Relaxed surfaces of Fe3C (Pnma)

Miller indices refer to the conventional cell with roughly a = 5.1 Å, b = 6.8 Å, c = 4.5 Å. A slab's termination, or an adsorbate's site, needn't be the most stable one. Unless it was free, the lattice is the bulk crystal's, which may come from another functional.

A (010) slab (8 C and 24 Fe atoms, net moment 57.8 μB), relaxed in r2SCAN with the first 10 atoms held:
32
Lattice="4.5588 0 0 0 5.1718 0 0 0 25.9712" pbc="T T F"
Fe 3.816 1.682 11.142
Fe 3.023 4.268 11.142
C 2.559 0.653 12.371
Fe 1.525 2.382 12.371
C 4.279 3.239 12.371
Fe 0.754 4.968 12.371
Fe 3.816 1.682 13.6
Fe 3.023 4.268 13.6
Fe 1.536 0.904 14.407
Fe 0.743 3.49 14.407
Fe 3.872 1.628 7.091
Fe 2.967 4.214 7.091
Fe 1.525 0.931 7.911
Fe 0.754 3.517 7.911
Fe 3.802 0.19 9.046
Fe 3.036 2.776 9.046
C 0.251 1.926 9.176
C 2.028 4.512 9.176
Fe 1.543 0.896 10.334
Fe 0.736 3.482 10.334
C 0.274 1.926 15.594
C 2.005 4.512 15.594
Fe 3.792 0.19 15.724
Fe 3.046 2.776 15.724
Fe 1.499 0.872 16.823
Fe 0.781 3.458 16.823
Fe 3.818 1.69 17.856
Fe 3.02 4.276 17.856
C 2.404 0.707 18.665
C 4.434 3.293 18.665
Fe 1.574 2.433 18.85
Fe 0.705 5.018 18.85

A (110) slab (12 C and 36 Fe atoms, net moment 87.5 μB), relaxed in r2SCAN:
48
Lattice="4.5588 0 0 0 8.33 0 0 0 25.3864" pbc="T T F"
Fe 0.694 0.064 7.217
C 2.142 1.356 7.283
Fe 1.622 3.345 7.554
Fe 1.611 6.003 7.554
Fe 3.936 4.636 7.679
Fe 3.789 2.114 7.805
C 4.24 6.596 7.905
Fe 2.989 8.127 8.189
Fe 1.533 1.565 9.18
C 0.282 3.133 9.152
Fe 0.728 7.561 9.484
Fe 0.845 5.011 9.591
Fe 3.115 6.233 9.683
Fe 3.054 3.713 9.77
Fe 3.786 1.381 10.205
C 2.526 8.11 10.174
Fe 0.73 3.131 11.147
C 2.028 4.712 11.185
Fe 1.508 0.835 11.549
Fe 1.555 6.649 11.615
Fe 3.822 7.797 11.722
Fe 3.826 5.274 11.824
C 4.262 1.395 12.194
Fe 3.001 2.986 12.222
Fe 1.557 4.739 13.164
C 0.297 6.33 13.192
Fe 0.732 2.451 13.563
Fe 0.737 8.258 13.665
Fe 3.004 1.076 13.771
Fe 3.051 6.89 13.837
C 2.531 3.013 14.201
Fe 3.829 4.594 14.239
Fe 0.773 6.344 15.181
C 2.032 7.945 15.212
Fe 1.505 4.011 15.617
Fe 1.444 1.492 15.703
Fe 3.714 2.714 15.795
Fe 3.831 0.164 15.903
C 4.277 4.592 16.235
Fe 3.026 6.16 16.207
Fe 1.57 7.928 17.198
C 0.319 1.129 17.482
Fe 0.77 5.611 17.581
Fe 0.622 3.089 17.707
Fe 2.947 1.722 17.832
Fe 2.937 4.38 17.832
C 2.417 6.369 18.104
Fe 3.865 7.661 18.17

A (121) slab (20 C and 60 Fe atoms, net moment 145.9 μB), relaxed in r2SCAN:
80
Lattice="6.8942 0 0 -0.8652 9.4564 0 0 0 25.766" pbc="T T F"
Fe 5.815 1.385 7.176
C 5.756 9.136 7.376
Fe 1.857 6.86 7.646
C 2.179 8.858 7.569
Fe 4.021 8.348 7.662
Fe 1.433 0.454 7.772
Fe -0.289 5.157 7.93
Fe 4.244 3.426 8.003
Fe 3.729 1.031 8.415
Fe 4.253 5.922 8.437
Fe -0.571 7.592 8.391
C 2.285 2.391 8.47
Fe 0.311 2.733 8.589
Fe 2.132 4.491 8.606
C 5.325 2.201 9.127
Fe 6.129 0.326 9.287
C 2.647 6.467 9.508
Fe 1.819 8.333 9.47
C 5.748 6.23 9.744
Fe 5.659 4.164 9.961
Fe 0.806 5.947 9.997
Fe 1.631 1.057 10.092
Fe 3.559 2.72 10.247
Fe 4.271 7.572 10.179
Fe 1.22 3.404 10.835
Fe 3.234 5.087 10.809
Fe -0.302 8.056 10.834
Fe 4.011 0.213 11.016
Fe 6.074 1.969 11.02
C 5.095 9.378 11.264
C 1.3 9.132 11.503
Fe 2.168 7.229 11.612
Fe 5.657 5.846 11.757
C 6.493 4.013 11.851
C 2.692 3.73 12.163
Fe 2.591 1.705 12.382
Fe 4.669 3.443 12.383
Fe 0.538 0.287 12.593
Fe 1.193 5.086 12.57
Fe 4.562 7.974 12.563
Fe 5.072 0.873 13.173
Fe 0.183 2.643 13.203
Fe 3.552 5.53 13.196
Fe 0.076 7.174 13.383
Fe 2.154 8.911 13.384
C 2.053 6.886 13.603
C 5.146 6.603 13.915
Fe 5.982 4.77 14.009
Fe 2.577 3.388 14.154
C 3.445 1.484 14.263
C 6.544 1.238 14.502
Fe 1.599 0.947 14.75
Fe 5.565 8.647 14.746
Fe 5.047 2.56 14.932
Fe 3.525 7.212 14.931
Fe 1.511 5.529 14.957
Fe 1.186 7.897 15.519
Fe 0.474 3.044 15.587
Fe 3.979 0.103 15.674
Fe 3.939 4.67 15.769
Fe 5.98 6.453 15.805
C 5.891 4.386 16.022
Fe 2.926 2.284 16.296
C 2.098 4.15 16.258
Fe 6.375 0.834 16.479
C -0.58 8.416 16.639
Fe 2.613 6.125 17.16
Fe 4.434 7.883 17.177
Fe 0.492 4.695 17.329
C 2.459 8.226 17.296
Fe 1.881 0.129 17.351
Fe 5.316 3.024 17.375
Fe 5.034 5.459 17.836
Fe 0.501 7.191 17.763
Fe 4.177 0.706 17.994
Fe 0.724 2.268 18.104
Fe 2.888 3.757 18.12
C 2.566 1.758 18.197
C 5.883 1.481 18.39
Fe 5.824 9.231 18.59

A (021) slab (16 C and 48 Fe atoms, net moment 118.9 μB), relaxed in r2SCAN:
64
Lattice="5.1718 0 0 0 11.2148 0 0 0 24.5631" pbc="T T F"
Fe 4.482 10.94 7.111
Fe 2.521 1.392 7.44
Fe 1.631 10.321 7.453
C 4.453 7.045 7.694
Fe 3.519 8.72 7.656
C 0.638 1.012 7.816
Fe 2.756 6.236 8.061
Fe 0.918 8.01 8.051
Fe 0.098 5.468 8.448
Fe 3.33 3.54 8.494
C 3.251 10.68 8.647
Fe 0.858 2.886 8.719
Fe 4.299 1.232 9.036
C 1.839 4.713 8.95
Fe 4.962 9.816 9.398
Fe 1.66 0.493 9.543
Fe 4.293 7.309 9.744
Fe 2.384 9.162 9.749
C 4.526 3.116 10.099
Fe 1.665 6.623 10.153
Fe 3.553 4.972 10.339
C 0.675 8.381 10.475
Fe 2.786 2.325 10.718
Fe 0.905 4.259 10.75
Fe 3.488 10.967 11.044
Fe 0.211 1.693 11.18
C 3.253 6.884 11.458
Fe 0.939 10.281 11.527
Fe 4.264 8.633 11.747
C 1.935 0.848 11.796
Fe 4.969 6.055 12.117
Fe 1.688 7.951 12.209
Fe 4.274 3.504 12.354
Fe 2.383 5.4 12.446
Fe 1.678 2.821 12.816
C 4.521 10.607 12.767
Fe 3.525 1.174 13.036
C 0.667 4.571 13.105
Fe 2.797 9.762 13.383
Fe 0.902 0.488 13.519
Fe 3.491 7.195 13.813
Fe 0.2 9.13 13.845
C 3.261 3.074 14.088
Fe 0.967 6.483 14.224
Fe 4.251 4.832 14.41
C 1.94 8.339 14.464
Fe 4.97 2.292 14.814
Fe 1.707 4.145 14.819
Fe 4.246 10.962 15.02
Fe 2.376 1.639 15.165
Fe 1.713 10.223 15.527
C 4.425 6.742 15.613
Fe 3.444 8.569 15.844
C 0.666 0.775 15.916
Fe 2.684 5.987 16.115
Fe 0.744 7.915 16.069
Fe 3.504 3.445 16.512
Fe 0.171 5.219 16.502
C 3.224 10.443 16.747
Fe 0.933 2.735 16.907
C 1.867 4.41 16.869
Fe 4.216 1.134 17.11
Fe 5.106 10.063 17.123
Fe 1.896 0.515 17.452

A (111) slab (16 C and 48 Fe atoms, net moment 118.4 μB), relaxed in r2SCAN:
64
Lattice="6.8942 0 0 3.0145 7.3713 0 0 0 25.9551" pbc="T T F"
Fe 1.375 0.764 7.308
Fe 5.767 3.445 7.391
Fe 4.187 5.6 7.433
C 6.569 1.651 7.651
Fe 9.123 6.952 7.737
Fe 1.295 3.059 8.143
C 2.256 4.963 8.209
Fe 7.171 5.347 8.237
C 2.837 1.759 8.262
Fe 4.736 1.375 8.485
Fe 3.635 3.586 8.658
C 5.31 4.987 8.863
Fe 5.715 7.188 9.024
Fe 7.135 0.962 9.541
Fe 6.111 3.279 9.686
Fe 3.616 5.861 9.799
Fe 8.15 6.716 10.112
Fe 8.512 4.263 10.213
Fe 2.632 1.945 10.261
Fe 6.067 5.415 10.749
C 3.491 0.25 10.897
Fe 5.089 1.519 11.215
C 6.591 0.12 11.28
Fe 3.985 3.73 11.339
Fe 4.674 7.264 11.574
Fe 7.428 2.165 11.697
C 5.939 3.588 11.675
C 2.138 3.378 11.964
Fe 2.609 5.618 12.131
Fe 7.103 6.76 12.599
Fe 2.979 1.647 12.677
Fe 7.431 4.328 12.822
Fe 5.073 5.093 13.133
Fe 6.511 0.403 13.278
Fe 5.401 2.661 13.356
Fe 3.001 3.803 13.824
C 3.472 6.043 13.991
C 6.566 5.834 14.28
Fe 5.077 7.257 14.258
Fe 0.936 2.158 14.381
Fe 8.52 5.691 14.616
Fe 4.401 0.531 14.74
C 2.899 1.93 14.675
C 5.999 1.8 15.058
Fe 6.437 4.006 15.206
Fe 6.858 0.105 15.694
Fe 3.992 5.158 15.742
Fe 4.354 2.706 15.843
Fe 1.995 3.56 16.156
Fe 6.393 6.142 16.269
Fe 2.355 1.088 16.414
Fe 6.79 2.233 16.931
C 7.194 4.434 17.092
Fe 8.869 5.835 17.297
Fe 4.754 0.675 17.47
C 6.653 0.291 17.693
Fe 5.333 4.074 17.718
C 3.354 4.458 17.746
Fe 4.316 6.362 17.812
Fe 3.381 2.469 18.218
C 2.921 0.399 18.304
Fe 8.317 3.821 18.522
Fe 1.221 1.286 18.647
Fe 6.738 5.976 18.564

A (120) slab (16 C and 48 Fe atoms, net moment 116.1 μB), relaxed in r2SCAN with the first 24 atoms held:
64
Lattice="4.5588 0 0 0 12.2324 0 0 0 24.9764" pbc="T T F"
Fe 3.023 0.338 10.529
Fe 0.743 11.482 10.796
C 0.28 9.51 11.004
Fe 1.525 3.773 11.244
Fe 3.023 6.023 11.211
Fe 1.536 7.984 11.494
Fe 3.033 10.234 11.462
C 4.279 4.497 11.701
Fe 3.816 2.525 11.909
Fe 1.536 1.436 12.177
C 2 11.696 12.385
Fe 0.754 5.96 12.624
Fe 3.816 8.21 12.592
Fe 3.805 0.188 12.842
Fe 0.743 10.17 12.874
C 2.559 6.684 13.081
Fe 3.023 4.711 13.289
Fe 0.743 3.623 13.557
C 0.28 1.651 13.765
Fe 1.525 8.146 14.005
Fe 3.023 10.397 13.972
Fe 3.033 2.375 14.222
Fe 1.536 0.124 14.255
C 4.279 8.87 14.462
Fe 3.614 11.806 7.246
Fe 0.529 9.473 7.312
Fe 0.785 1.541 7.367
Fe 3.826 3.608 7.425
C 2.405 10.11 7.676
Fe 2.872 8.232 7.761
Fe 0.657 7.064 8.107
Fe 1.421 11.678 8.338
C 0.171 5.06 8.365
Fe 3.069 1.619 8.472
Fe 1.567 3.713 8.635
Fe 3.023 5.868 8.635
C 4.329 0.105 9.079
Fe 3.755 10.405 9.15
Fe 1.512 9.288 9.453
C 2.037 7.293 9.65
Fe 0.78 1.634 9.816
Fe 3.827 3.833 9.854
Fe 3.821 8.062 10.007
Fe 0.741 5.804 10.126
C 2.566 2.313 10.327
Fe 3.809 6.901 14.652
Fe 1.528 5.83 14.907
C 2.033 3.862 15.044
Fe 3.861 0.328 15.263
Fe 0.774 10.291 15.43
Fe 0.714 2.391 15.712
Fe 3.716 4.504 15.775
C 2.55 11.099 15.757
Fe 3.165 9.164 16.136
C 0.141 6.064 16.368
Fe 0.731 7.888 16.368
Fe 2.965 2.295 16.736
Fe 1.522 0.229 16.76
Fe 1.436 4.469 16.835
Fe 2.938 6.725 16.896
C 4.463 1.11 17.017
Fe 3.8 11.485 17.358
C 2.137 8.321 17.514
Fe 1.618 10.143 17.644
